Relaxed structures from a DFT study of the etch step (*O)HfF3 + HF(g) → *OH + HfF4(g) (HF breaking the last Hf-O back bond; once the site has reacted with 2 HF; Hf in place of the reacting Si atom; the site also has a dative bond to *OH) on α-cristobalite SiO2(101) with 4.9 single silanols per nm²

They can include metastable forms, forms that only their symmetry keeps from distorting, and reference structures, such as a clean host or a free molecule. Many lattices were held, and may come from another functional. Learned potentials proposed many of the starting structures, and made any amorphous part.

A slab (4 F, 18 H, 1 Hf, 63 O and 31 Si atoms), relaxed in r2SCAN+rVV10 with the first 40 atoms held:
117
Lattice="12.8567 0 0 -2.0524 12.6918 0 0 0 22.5" pbc="T T F"
H 7.08 2.814 6
H 3.353 5.987 6
H -0.375 9.16 6
H 8.755 12.333 6
H 1.73 0.184 6.474
H 10.859 3.357 6.474
H 7.132 6.53 6.474
H 3.405 9.703 6.474
O 5.86 1.102 7.332
O 2.133 4.275 7.332
O 11.262 7.448 7.332
O 7.535 10.621 7.332
Si 6.589 2.542 7.355
Si 2.862 5.715 7.355
Si -0.866 8.888 7.355
Si 8.264 12.061 7.355
Si 2.254 0.295 7.843
O 9.267 0.518 7.774
Si 11.383 3.467 7.843
O 5.539 3.691 7.774
Si 7.656 6.64 7.843
O 1.812 6.864 7.774
Si 3.929 9.813 7.843
O 10.941 10.037 7.774
O 0 2.816 7.898
O 9.129 5.989 7.898
O 5.402 9.162 7.898
O 1.675 12.335 7.898
Si 5.232 0.017 8.345
O 2.383 1.84 8.29
Si 1.505 3.19 8.345
O 11.512 5.013 8.29
Si 10.634 6.363 8.345
O 7.785 8.186 8.29
Si 6.907 9.536 8.345
O 4.058 11.358 8.29
O 7.806 2.577 8.414
O 4.078 5.75 8.414
O 0.351 8.923 8.414
O 9.481 12.096 8.414
Si 9.103 1.718 8.852
O 10.409 2.667 8.868
Si 5.377 4.893 8.856
O 6.677 5.852 8.861
Si 1.646 8.063 8.852
O 2.954 9.021 8.867
Si 10.778 11.237 8.851
O -0.773 12.188 8.862
O 1.564 3.877 9.8
O 10.685 7.04 9.806
O 6.906 10.174 9.831
O 5.309 0.584 9.858
O 1.428 7.478 10.337
O 10.528 10.675 10.339
O 8.914 1.132 10.366
O 5.2 4.319 10.354
H 5.002 11.659 10.981
O 0.183 2.188 11.2
O 9.128 5.513 11.218
O 1.703 11.68 11.222
Si 4.571 0.393 11.299
Si 0.928 3.625 11.255
Si 10.029 6.853 11.266
O 5.476 8.525 11.319
Si 6.362 9.866 11.311
O 3.563 1.641 11.53
O -0.117 4.799 11.601
O 9.094 8.109 11.618
O 5.419 11.191 11.721
Si 9.546 1.53 11.803
Si 11.094 10.885 11.843
Si 5.715 4.503 11.883
Si 1.942 7.678 11.861
O 9.702 3.114 12.003
O 3.412 7.036 12.022
O -0.325 10.171 11.958
O 10.964 0.822 12.056
O 7.204 3.901 12.062
O 2.079 9.247 12.23
O -1.563 12.453 12.179
Si 12.529 1.142 12.33
Si 8.727 4.383 12.303
O 5.798 6.068 12.288
Si 1.186 10.597 12.32
O 2.099 3.664 12.369
O 11.192 6.777 12.379
Si 4.931 7.423 12.405
O 7.489 9.91 12.423
O 5.664 0.348 12.465
Si 3.384 2.74 12.713
O 4.698 3.677 12.833
Si -0.357 5.913 12.757
O 0.918 6.907 12.845
Si 8.858 9.153 12.841
O 10.071 10.213 12.886
O 8.506 1.01 12.99
Hf 4.953 12.199 13.691
O -0.127 1.803 13.801
O 8.893 4.904 13.82
O 1.26 11.243 13.808
H 8.769 1.435 13.856
O 5.135 7.999 13.901
O 2.986 2.014 14.116
H 0.766 1.741 14.174
H 9.78 5.082 14.16
O -0.717 5.203 14.171
H 4.694 8.823 14.155
F 3.886 10.65 14.24
O 8.743 8.456 14.283
H 2.029 10.946 14.316
H 3.461 1.212 14.363
H -0.333 4.342 14.369
F 6.526 11.39 14.451
H 7.893 8.097 14.554
F 6.662 0.733 15.178
F 8.764 2.028 15.351
H 7.911 1.656 15.554

A slab (4 F, 18 H, 1 Hf, 63 O and 31 Si atoms), relaxed in r2SCAN+rVV10 with the first 40 atoms held:
117
Lattice="12.8567 0 0 -2.0524 12.6918 0 0 0 22.5" pbc="T T F"
H 7.08 2.814 6
H 3.353 5.987 6
H -0.375 9.16 6
H 8.755 12.333 6
H 1.73 0.184 6.474
H 10.859 3.357 6.474
H 7.132 6.53 6.474
H 3.405 9.703 6.474
O 5.86 1.102 7.332
O 2.133 4.275 7.332
O 11.262 7.448 7.332
O 7.535 10.621 7.332
Si 6.589 2.542 7.355
Si 2.862 5.715 7.355
Si -0.866 8.888 7.355
Si 8.264 12.061 7.355
Si 2.254 0.295 7.843
O 9.267 0.518 7.774
Si 11.383 3.467 7.843
O 5.539 3.691 7.774
Si 7.656 6.64 7.843
O 1.812 6.864 7.774
Si 3.929 9.813 7.843
O 10.941 10.037 7.774
O 0 2.816 7.898
O 9.129 5.989 7.898
O 5.402 9.162 7.898
O 1.675 12.335 7.898
Si 5.232 0.017 8.345
O 2.383 1.84 8.29
Si 1.505 3.19 8.345
O 11.512 5.013 8.29
Si 10.634 6.363 8.345
O 7.785 8.186 8.29
Si 6.907 9.536 8.345
O 4.058 11.358 8.29
O 7.806 2.577 8.414
O 4.078 5.75 8.414
O 0.351 8.923 8.414
O 9.481 12.096 8.414
Si 9.112 1.724 8.832
Si 5.377 4.89 8.848
O 10.408 2.677 8.864
O 6.675 5.852 8.862
Si 1.65 8.065 8.86
O 2.955 9.021 8.863
Si 10.778 11.237 8.855
O -0.773 12.189 8.863
O 5.311 0.617 9.845
O 1.519 3.835 9.82
O 10.653 7.035 9.809
O 6.903 10.166 9.838
O 8.958 1.102 10.328
O 5.202 4.262 10.323
O 1.463 7.508 10.363
O 10.529 10.697 10.353
H 5.504 12.046 10.911
O 8.974 5.63 11.243
O 1.724 11.719 11.238
Si 4.563 0.449 11.28
O -0.027 2.261 11.257
Si 0.83 3.64 11.261
Si 9.951 6.923 11.254
Si 6.297 9.97 11.32
O 5.38 8.648 11.382
O 3.506 1.677 11.452
O -0.152 4.881 11.561
O 9.055 8.22 11.558
O 5.451 11.384 11.619
Si 9.443 1.61 11.796
O 9.617 3.203 11.85
Si 5.644 4.514 11.86
Si 1.91 7.739 11.91
Si 11.033 10.956 11.874
O -0.364 10.312 12.045
O 7.132 3.899 12.137
O 5.751 6.095 12.142
O 3.378 7.123 12.166
O -1.716 12.536 12.195
O 10.789 0.89 12.272
Si 8.662 4.446 12.291
O 1.994 9.306 12.283
Si 12.379 1.213 12.416
O 1.992 3.625 12.389
O 11.104 6.812 12.376
Si 4.936 7.463 12.427
Si 1.168 10.689 12.367
O 5.612 0.521 12.483
O 7.414 9.989 12.46
H 7.467 1.911 12.657
Si 3.313 2.728 12.675
Si -0.424 5.967 12.735
O 8.162 1.231 12.78
O 4.592 3.724 12.801
O 0.841 6.966 12.849
Si 8.789 9.209 12.824
O 10.007 10.262 12.903
F 4.381 10.344 13.687
Hf 4.859 12.234 13.687
O 8.901 4.875 13.823
O 1.238 11.409 13.821
O -0.183 1.868 13.873
O 5.338 7.873 13.939
H 3.27 1.003 14.114
O 3.002 1.932 14.063
H 9.797 5.091 14.119
O -0.792 5.22 14.131
H 0.732 1.809 14.185
O 8.66 8.435 14.226
H 5.025 8.755 14.197
H -0.389 4.366 14.324
H 7.802 8.052 14.444
H 2.02 11.346 14.389
F 6.527 11.994 14.596
F 6.767 1.559 14.947
F 3.509 12.257 15.174
H 6.068 1.12 15.426

A slab (4 F, 18 H, 1 Hf, 63 O and 31 Si atoms), relaxed in r2SCAN+rVV10 with the first 40 atoms held:
117
Lattice="12.8567 0 0 -2.0524 12.6918 0 0 0 22.5" pbc="T T F"
H 7.08 2.814 6
H 3.353 5.987 6
H -0.375 9.16 6
H 8.755 12.333 6
H 1.73 0.184 6.474
H 10.859 3.357 6.474
H 7.132 6.53 6.474
H 3.405 9.703 6.474
O 5.86 1.102 7.332
O 2.133 4.275 7.332
O 11.262 7.448 7.332
O 7.535 10.621 7.332
Si 6.589 2.542 7.355
Si 2.862 5.715 7.355
Si -0.866 8.888 7.355
Si 8.264 12.061 7.355
Si 2.254 0.295 7.843
O 9.267 0.518 7.774
Si 11.383 3.467 7.843
O 5.539 3.691 7.774
Si 7.656 6.64 7.843
O 1.812 6.864 7.774
Si 3.929 9.813 7.843
O 10.941 10.037 7.774
O 0 2.816 7.898
O 9.129 5.989 7.898
O 5.402 9.162 7.898
O 1.675 12.335 7.898
Si 5.232 0.017 8.345
O 2.383 1.84 8.29
Si 1.505 3.19 8.345
O 11.512 5.013 8.29
Si 10.634 6.363 8.345
O 7.785 8.186 8.29
Si 6.907 9.536 8.345
O 4.058 11.358 8.29
O 7.806 2.577 8.414
O 4.078 5.75 8.414
O 0.351 8.923 8.414
O 9.481 12.096 8.414
Si 9.102 1.718 8.846
Si 5.376 4.892 8.848
Si 10.778 11.236 8.849
O 10.409 2.666 8.872
O 6.679 5.849 8.865
Si 1.649 8.063 8.857
O 2.954 9.022 8.864
O -0.774 12.191 8.865
O 5.28 0.639 9.821
O 1.579 3.873 9.808
O 10.68 7.055 9.799
O 6.904 10.171 9.839
O 5.201 4.285 10.338
O 1.469 7.478 10.349
O 10.537 10.659 10.333
O 8.91 1.11 10.354
H 5.346 11.922 10.988
O 9.261 5.442 11.238
Si 4.649 0.445 11.299
O 0.346 2.17 11.296
Si 1.034 3.631 11.303
Si 10.069 6.841 11.273
Si 6.369 9.95 11.348
O 5.531 8.578 11.427
O 1.885 11.685 11.369
O 3.564 1.628 11.556
O 9.067 8.045 11.645
O -0.037 4.774 11.681
O 5.424 11.275 11.705
Si 9.632 1.44 11.766
Si 5.8 4.481 11.827
O -0.229 10.134 11.841
Si -1.681 10.827 11.814
O 11.081 0.768 11.886
Si 2.022 7.677 11.864
O 9.751 3.014 12.04
O 7.286 3.871 11.983
O 3.491 7.024 12.016
O 5.865 6.038 12.221
O 2.164 9.237 12.242
O -1.473 12.389 12.178
O 5.847 0.614 12.335
Si 12.614 1.07 12.32
Si 8.81 4.312 12.3
O 11.269 6.813 12.347
O 2.244 3.712 12.386
Si 5.009 7.398 12.429
O 7.557 10.008 12.425
Si 1.243 10.566 12.361
Si 3.477 2.727 12.744
O 4.882 3.577 12.841
Si -0.295 5.948 12.776
Si 8.884 9.151 12.825
O 1.002 6.906 12.857
O 10.17 10.127 12.863
O 8.711 0.743 12.956
H 9.116 0.806 13.843
O -0.2 1.641 13.84
H 6.105 2.552 13.786
O 8.922 4.82 13.826
Hf 4.805 12.373 13.777
O 1.091 11.097 13.87
O 5.244 7.832 13.964
F 4.681 10.45 14.031
O 3.165 2.053 14.182
H 9.792 5.037 14.185
O -0.715 5.307 14.209
H 4.981 8.74 14.195
H 0.609 1.475 14.338
O 8.723 8.492 14.284
F 6.656 2.052 14.376
H 1.844 11.476 14.353
H 3.769 1.384 14.535
H 7.886 8.068 14.5
H -0.194 4.58 14.562
F 3.161 12.507 14.843
F 6.069 12.681 15.22

A slab (4 F, 18 H, 1 Hf, 63 O and 31 Si atoms), relaxed in r2SCAN+rVV10 with the first 40 atoms held:
117
Lattice="12.8567 0 0 -2.0524 12.6918 0 0 0 22.5" pbc="T T F"
H 7.08 2.814 6
H 3.353 5.987 6
H -0.375 9.16 6
H 8.755 12.333 6
H 1.73 0.184 6.474
H 10.859 3.357 6.474
H 7.132 6.53 6.474
H 3.405 9.703 6.474
O 5.86 1.102 7.332
O 2.133 4.275 7.332
O 11.262 7.448 7.332
O 7.535 10.621 7.332
Si 6.589 2.542 7.355
Si 2.862 5.715 7.355
Si -0.866 8.888 7.355
Si 8.264 12.061 7.355
Si 2.254 0.295 7.843
O 9.267 0.518 7.774
Si 11.383 3.467 7.843
O 5.539 3.691 7.774
Si 7.656 6.64 7.843
O 1.812 6.864 7.774
Si 3.929 9.813 7.843
O 10.941 10.037 7.774
O 0 2.816 7.898
O 9.129 5.989 7.898
O 5.402 9.162 7.898
O 1.675 12.335 7.898
Si 5.232 0.017 8.345
O 2.383 1.84 8.29
Si 1.505 3.19 8.345
O 11.512 5.013 8.29
Si 10.634 6.363 8.345
O 7.785 8.186 8.29
Si 6.907 9.536 8.345
O 4.058 11.358 8.29
O 7.806 2.577 8.414
O 4.078 5.75 8.414
O 0.351 8.923 8.414
O 9.481 12.096 8.414
Si 9.1 1.716 8.843
Si 5.379 4.892 8.849
Si 10.777 11.235 8.847
O 10.409 2.662 8.872
O 6.677 5.853 8.862
Si 1.649 8.063 8.858
O 2.951 9.028 8.863
O -0.773 12.191 8.866
O 5.252 0.626 9.839
O 1.593 3.863 9.811
O 10.694 7.055 9.798
O 6.893 10.178 9.834
O 8.883 1.098 10.344
O 5.24 4.26 10.326
O 10.542 10.655 10.328
O 1.484 7.477 10.35
H 5.514 11.968 11.045
O 9.331 5.404 11.238
Si 4.706 0.458 11.346
O 0.42 2.141 11.319
Si 1.063 3.617 11.312
Si 10.118 6.812 11.284
Si 6.457 9.959 11.377
O 5.622 8.602 11.522
O 2.079 11.674 11.553
O 11.146 0.719 11.669
Si 9.702 1.41 11.71
O 3.664 1.619 11.726
O -0.026 4.74 11.688
O 9.106 7.995 11.687
O -0.12 10.164 11.674
O 5.497 11.29 11.739
Si 5.868 4.484 11.806
Si -1.598 10.797 11.775
O 7.343 3.829 11.94
O 3.57 7 11.928
Si 2.09 7.638 11.851
O 9.825 2.978 12.001
O 5.978 6.051 12.135
O -1.425 12.354 12.184
O 6.057 0.679 12.286
Si 12.625 1.016 12.266
Si 8.866 4.263 12.282
O 11.339 6.804 12.338
O 2.219 9.191 12.274
O 7.734 10.079 12.336
O 2.267 3.717 12.393
Si 5.072 7.361 12.431
Si 1.29 10.512 12.393
Si 3.534 2.82 12.829
O 4.906 3.679 12.828
Si -0.239 5.927 12.779
O 1.09 6.843 12.847
Si 8.98 9.154 12.822
H 6.085 1.461 12.884
O 10.331 10.041 12.854
O 8.869 0.705 12.951
H 9.326 0.763 13.813
O 12.501 1.558 13.792
O 8.976 4.749 13.814
O 0.946 10.958 13.895
Hf 5.127 12.168 13.874
O 5.2 7.674 13.999
F 5.461 10.223 14.065
H 9.847 4.949 14.183
O -0.656 5.316 14.224
H 5.164 8.621 14.242
O 3.266 2.231 14.307
O 8.759 8.57 14.303
H 1.716 11.234 14.42
H 0.181 1.129 14.464
H 7.908 8.183 14.532
F 3.359 11.675 14.528
F 6.635 1.287 14.552
H -0.062 4.698 14.659
H 4.032 1.959 14.825
F 6.533 12.335 15.189

A slab (4 F, 18 H, 1 Hf, 63 O and 31 Si atoms), relaxed in r2SCAN+rVV10 with the first 40 atoms held:
117
Lattice="12.8567 0 0 -2.0524 12.6918 0 0 0 22.5" pbc="T T F"
H 7.08 2.814 6
H 3.353 5.987 6
H -0.375 9.16 6
H 8.755 12.333 6
H 1.73 0.184 6.474
H 10.859 3.357 6.474
H 7.132 6.53 6.474
H 3.405 9.703 6.474
O 5.86 1.102 7.332
O 2.133 4.275 7.332
O 11.262 7.448 7.332
O 7.535 10.621 7.332
Si 6.589 2.542 7.355
Si 2.862 5.715 7.355
Si -0.866 8.888 7.355
Si 8.264 12.061 7.355
Si 2.254 0.295 7.843
O 9.267 0.518 7.774
Si 11.383 3.467 7.843
O 5.539 3.691 7.774
Si 7.656 6.64 7.843
O 1.812 6.864 7.774
Si 3.929 9.813 7.843
O 10.941 10.037 7.774
O 0 2.816 7.898
O 9.129 5.989 7.898
O 5.402 9.162 7.898
O 1.675 12.335 7.898
Si 5.232 0.017 8.345
O 2.383 1.84 8.29
Si 1.505 3.19 8.345
O 11.512 5.013 8.29
Si 10.634 6.363 8.345
O 7.785 8.186 8.29
Si 6.907 9.536 8.345
O 4.058 11.358 8.29
O 7.806 2.577 8.414
O 4.078 5.75 8.414
O 0.351 8.923 8.414
O 9.481 12.096 8.414
Si 9.101 1.718 8.836
O 10.409 2.664 8.869
Si 5.378 4.891 8.851
O 6.677 5.854 8.863
Si 1.646 8.065 8.854
O 2.955 9.02 8.865
Si 10.778 11.235 8.851
O -0.772 12.19 8.866
O 5.332 0.628 9.846
O 1.574 3.843 9.817
O 10.684 7.047 9.806
O 6.858 10.161 9.837
O 8.894 1.083 10.322
O 5.227 4.259 10.326
O 1.423 7.506 10.346
O 10.557 10.667 10.343
H 5.454 11.931 11.087
Si 4.666 0.391 11.299
O 0.281 2.155 11.304
Si 1.01 3.596 11.305
O 9.269 5.454 11.266
Si 10.113 6.829 11.299
O 2.017 11.595 11.296
Si 6.467 9.933 11.387
O 3.588 1.545 11.614
O 5.69 8.552 11.593
Si 9.627 1.44 11.723
O -0.04 4.756 11.671
O 9.136 8.031 11.719
O 11.031 0.671 11.815
Si 5.809 4.441 11.831
O 3.546 7.008 11.796
Si 2.065 7.643 11.831
O -0.153 10.189 11.781
Si -1.625 10.833 11.809
O 5.503 11.255 11.782
O 9.795 3.016 11.943
O 7.302 3.818 11.964
O 5.896 5.998 12.214
O -1.49 12.395 12.215
Si 12.536 1.046 12.301
Si 8.823 4.283 12.277
O 2.198 9.189 12.295
O 7.778 10.157 12.277
Si 1.319 10.546 12.337
O 2.215 3.638 12.383
O 11.33 6.795 12.357
Si 5.003 7.329 12.441
O 5.852 0.486 12.451
Si 3.478 2.704 12.767
O 4.834 3.586 12.798
Si -0.239 5.922 12.783
O 1.09 6.841 12.844
Si 8.963 9.197 12.83
O 8.64 0.886 12.92
O 10.319 10.073 12.897
H 5.844 1.232 13.087
H 8.33 1.55 13.571
O 12.568 1.699 13.787
O 8.943 4.681 13.832
O 1.189 11.218 13.795
Hf 5.283 12.018 13.933
O 4.886 7.633 14.007
F 5.695 10.066 14.031
O 3.346 2.019 14.219
H 9.802 4.924 14.198
O -0.634 5.295 14.226
H 2.916 1.161 14.293
H 5.061 8.554 14.269
O 8.594 8.59 14.271
H 2.014 11.285 14.318
H 12.287 1.166 14.537
F 6.866 1.173 14.599
H -0.045 4.652 14.629
H 7.819 8.946 14.717
F 3.605 11.472 14.747
F 6.715 12.114 15.191

A slab (4 F, 18 H, 1 Hf, 63 O and 31 Si atoms), relaxed in r2SCAN+rVV10 with the first 40 atoms held:
117
Lattice="12.8567 0 0 -2.0524 12.6918 0 0 0 22.5" pbc="T T F"
H 7.08 2.814 6
H 3.353 5.987 6
H -0.375 9.16 6
H 8.755 12.333 6
H 1.73 0.184 6.474
H 10.859 3.357 6.474
H 7.132 6.53 6.474
H 3.405 9.703 6.474
O 5.86 1.102 7.332
O 2.133 4.275 7.332
O 11.262 7.448 7.332
O 7.535 10.621 7.332
Si 6.589 2.542 7.355
Si 2.862 5.715 7.355
Si -0.866 8.888 7.355
Si 8.264 12.061 7.355
Si 2.254 0.295 7.843
O 9.267 0.518 7.774
Si 11.383 3.467 7.843
O 5.539 3.691 7.774
Si 7.656 6.64 7.843
O 1.812 6.864 7.774
Si 3.929 9.813 7.843
O 10.941 10.037 7.774
O 0 2.816 7.898
O 9.129 5.989 7.898
O 5.402 9.162 7.898
O 1.675 12.335 7.898
Si 5.232 0.017 8.345
O 2.383 1.84 8.29
Si 1.505 3.19 8.345
O 11.512 5.013 8.29
Si 10.634 6.363 8.345
O 7.785 8.186 8.29
Si 6.907 9.536 8.345
O 4.058 11.358 8.29
O 7.806 2.577 8.414
O 4.078 5.75 8.414
O 0.351 8.923 8.414
O 9.481 12.096 8.414
Si 9.101 1.724 8.835
Si 10.783 11.238 8.849
O 10.411 2.667 8.868
Si 5.378 4.89 8.856
O 6.678 5.852 8.864
Si 1.646 8.063 8.851
O 2.956 9.019 8.87
O -0.77 12.194 8.866
O 5.289 0.682 9.816
O 1.542 3.787 9.844
O 10.675 6.998 9.825
O 6.888 10.138 9.86
O 8.855 1.125 10.314
O 5.209 4.288 10.341
O 1.422 7.487 10.337
O 10.61 10.647 10.339
Si 4.708 0.434 11.292
Si 0.953 3.534 11.326
O 9.338 5.315 11.311
Si 10.112 6.731 11.313
O 0.163 2.126 11.356
O 5.793 8.289 11.381
Si 6.483 9.733 11.364
O 2.197 11.576 11.379
O 3.508 1.461 11.62
O -0.053 4.739 11.681
O 9.096 7.919 11.707
O 10.933 0.587 11.842
Si 9.519 1.334 11.766
O 3.533 6.936 11.799
Si 2.064 7.602 11.821
O -0.085 10.283 11.85
Si -1.604 10.825 11.818
Si 5.771 4.377 11.863
O 7.267 3.768 11.956
H 4.52 10.784 11.963
O 5.476 10.821 12.099
O 9.701 2.879 12.152
O 5.923 0.713 12.349
Si 12.421 1.001 12.347
Si 8.776 4.203 12.35
O 2.243 9.153 12.256
O -1.562 12.377 12.253
O 2.146 3.537 12.418
O 5.857 5.901 12.373
O 11.325 6.777 12.376
Si 5.004 7.266 12.392
O 7.716 9.97 12.387
Si 1.416 10.538 12.368
H 7.482 0.758 12.474
O 8.433 0.619 12.801
Si 3.434 2.621 12.778
O 4.764 3.528 12.787
Si -0.244 5.898 12.798
O 1.078 6.833 12.843
Si 9.013 9.067 12.845
O 10.348 9.967 12.835
H 5.855 0.22 13.205
O 12.419 1.607 13.852
O 8.806 4.717 13.875
O 4.796 7.888 13.853
O 1.392 11.141 13.87
O 3.328 1.959 14.246
O -0.614 5.276 14.247
Hf 6.359 11.627 14.226
F 4.324 11.796 14.22
F 8.278 11.955 14.239
H 9.64 4.994 14.271
H 5.448 8.434 14.317
O 8.773 8.414 14.291
H 2.237 11.209 14.335
H 2.682 1.261 14.389
H 11.948 1.074 14.505
H -0.086 4.549 14.591
H 8.087 8.794 14.853
F 6.402 9.785 14.888
F 6.237 12.554 15.861

A slab (4 F, 18 H, 1 Hf, 63 O and 31 Si atoms), relaxed in r2SCAN+rVV10 with the first 40 atoms held:
117
Lattice="12.8567 0 0 -2.0524 12.6918 0 0 0 22.5" pbc="T T F"
H 7.08 2.814 6
H 3.353 5.987 6
H -0.375 9.16 6
H 8.755 12.333 6
H 1.73 0.184 6.474
H 10.859 3.357 6.474
H 7.132 6.53 6.474
H 3.405 9.703 6.474
O 5.86 1.102 7.332
O 2.133 4.275 7.332
O 11.262 7.448 7.332
O 7.535 10.621 7.332
Si 6.589 2.542 7.355
Si 2.862 5.715 7.355
Si -0.866 8.888 7.355
Si 8.264 12.061 7.355
Si 2.254 0.295 7.843
O 9.267 0.518 7.774
Si 11.383 3.467 7.843
O 5.539 3.691 7.774
Si 7.656 6.64 7.843
O 1.812 6.864 7.774
Si 3.929 9.813 7.843
O 10.941 10.037 7.774
O 0 2.816 7.898
O 9.129 5.989 7.898
O 5.402 9.162 7.898
O 1.675 12.335 7.898
Si 5.232 0.017 8.345
O 2.383 1.84 8.29
Si 1.505 3.19 8.345
O 11.512 5.013 8.29
Si 10.634 6.363 8.345
O 7.785 8.186 8.29
Si 6.907 9.536 8.345
O 4.058 11.358 8.29
O 7.806 2.577 8.414
O 4.078 5.75 8.414
O 0.351 8.923 8.414
O 9.481 12.096 8.414
Si 9.094 1.716 8.844
Si 5.381 4.894 8.85
O 10.408 2.658 8.871
O 6.679 5.854 8.862
Si 1.648 8.063 8.85
O 2.954 9.022 8.865
Si 10.778 11.236 8.853
O -0.775 12.192 8.864
O 5.286 0.641 9.83
O 1.556 3.819 9.831
O 10.701 7.04 9.808
O 6.934 10.185 9.83
O 8.826 1.11 10.334
O 5.229 4.309 10.347
O 1.459 7.464 10.335
O 10.561 10.659 10.343
H 5.154 11.718 11.052
O 9.315 5.391 11.235
Si 4.666 0.407 11.312
Si 1.002 3.603 11.328
Si 10.105 6.797 11.286
O 5.582 8.491 11.306
Si 6.418 9.862 11.319
O 1.82 11.684 11.263
O 0.296 2.159 11.411
O 11.012 0.649 11.719
Si 9.589 1.391 11.729
O 3.631 1.611 11.653
O -0.032 4.782 11.68
O 9.09 7.987 11.667
Si 5.834 4.498 11.842
Si 2.035 7.659 11.837
Si -1.693 10.83 11.84
O 5.428 11.121 11.763
O -0.23 10.16 11.906
O 9.756 2.956 12.015
O 7.308 3.864 11.982
O 3.508 7.008 11.961
O 2.176 9.227 12.201
O -1.532 12.388 12.237
Si 12.469 1.026 12.34
Si 8.841 4.267 12.296
O 5.919 6.055 12.253
Si 1.278 10.571 12.313
O 5.859 0.413 12.37
O 2.224 3.687 12.395
O 11.291 6.786 12.379
Si 5.023 7.39 12.375
O 7.569 9.918 12.423
Si 3.52 2.792 12.745
O 4.847 3.692 12.835
Si -0.261 5.935 12.803
Si 8.905 9.09 12.846
O 1.034 6.905 12.856
O 10.171 10.088 12.87
O 8.714 0.71 12.974
H 9.312 0.304 13.638
O 12.178 1.504 13.845
O 8.975 4.768 13.822
O 1.343 11.188 13.812
Hf 4.903 12.197 13.763
O 5.2 7.946 13.882
H 4.76 8.777 14.119
H 9.852 4.939 14.188
O -0.613 5.29 14.245
F 4.044 10.492 14.153
O 3.208 2.205 14.252
O 8.754 8.447 14.311
H -0.042 1.986 14.396
H 1.979 10.773 14.404
H 7.901 8.076 14.56
H 3.887 1.689 14.707
H 0.015 4.681 14.659
F 6.543 11.678 14.703
H 1.952 2.74 14.933
F 6.121 0.556 15.126
F 1.078 3.067 15.215

A slab (4 F, 18 H, 1 Hf, 63 O and 31 Si atoms), relaxed in r2SCAN+rVV10 with the first 40 atoms held:
117
Lattice="12.8567 0 0 -2.0524 12.6918 0 0 0 22.5" pbc="T T F"
H 7.08 2.814 6
H 3.353 5.987 6
H -0.375 9.16 6
H 8.755 12.333 6
H 1.73 0.184 6.474
H 10.859 3.357 6.474
H 7.132 6.53 6.474
H 3.405 9.703 6.474
O 5.86 1.102 7.332
O 2.133 4.275 7.332
O 11.262 7.448 7.332
O 7.535 10.621 7.332
Si 6.589 2.542 7.355
Si 2.862 5.715 7.355
Si -0.866 8.888 7.355
Si 8.264 12.061 7.355
Si 2.254 0.295 7.843
O 9.267 0.518 7.774
Si 11.383 3.467 7.843
O 5.539 3.691 7.774
Si 7.656 6.64 7.843
O 1.812 6.864 7.774
Si 3.929 9.813 7.843
O 10.941 10.037 7.774
O 0 2.816 7.898
O 9.129 5.989 7.898
O 5.402 9.162 7.898
O 1.675 12.335 7.898
Si 5.232 0.017 8.345
O 2.383 1.84 8.29
Si 1.505 3.19 8.345
O 11.512 5.013 8.29
Si 10.634 6.363 8.345
O 7.785 8.186 8.29
Si 6.907 9.536 8.345
O 4.058 11.358 8.29
O 7.806 2.577 8.414
O 4.078 5.75 8.414
O 0.351 8.923 8.414
O 9.481 12.096 8.414
Si 9.103 1.718 8.847
Si 5.376 4.892 8.847
Si 10.778 11.235 8.849
O 10.409 2.667 8.871
O 6.678 5.849 8.866
Si 1.649 8.063 8.857
O 2.954 9.022 8.863
O -0.774 12.19 8.865
O 5.282 0.638 9.822
O 1.581 3.877 9.805
O 10.678 7.053 9.8
O 6.899 10.169 9.84
O 5.199 4.282 10.336
O 10.532 10.657 10.331
O 8.919 1.111 10.356
O 1.472 7.479 10.35
H 5.334 11.92 10.984
O 9.235 5.453 11.235
Si 4.626 0.437 11.289
O 0.326 2.175 11.276
Si 1.021 3.634 11.295
Si 10.056 6.845 11.271
Si 6.358 9.949 11.347
O 1.85 11.681 11.331
O 5.52 8.578 11.424
O 3.546 1.627 11.538
O 9.064 8.06 11.635
O -0.046 4.781 11.668
O 5.413 11.276 11.703
Si 9.626 1.45 11.774
Si 5.787 4.478 11.829
Si -1.695 10.83 11.814
O 11.073 0.781 11.929
Si 2.012 7.683 11.87
O -0.248 10.129 11.852
O 9.741 3.027 12.037
O 7.273 3.87 11.998
O 3.48 7.032 12.036
O 5.85 6.036 12.22
O 2.152 9.245 12.243
O -1.479 12.394 12.165
Si 12.617 1.08 12.32
Si 8.797 4.322 12.302
Si 1.228 10.573 12.349
O 5.803 0.588 12.351
O 2.226 3.706 12.385
O 11.252 6.809 12.351
Si 5.004 7.4 12.434
O 7.542 10.008 12.428
Si 3.46 2.72 12.733
O 4.864 3.571 12.834
Si -0.307 5.947 12.77
Si 8.872 9.156 12.824
O 0.983 6.914 12.855
O 10.15 10.142 12.865
O 8.687 0.757 12.952
H 9.088 0.811 13.842
O -0.144 1.661 13.834
H 6.09 2.55 13.779
O 8.917 4.833 13.826
O 1.091 11.133 13.849
Hf 4.795 12.368 13.781
O 5.262 7.831 13.966
F 4.69 10.445 14.034
O 3.145 2.037 14.167
H 9.789 5.051 14.182
O -0.718 5.29 14.199
H 4.998 8.737 14.206
H 0.692 1.513 14.296
O 8.715 8.483 14.276
H 1.85 11.487 14.342
F 6.636 2.051 14.373
H 3.754 1.372 14.521
H -0.215 4.535 14.52
H 7.878 8.056 14.49
F 3.17 12.491 14.873
F 6.069 12.69 15.214
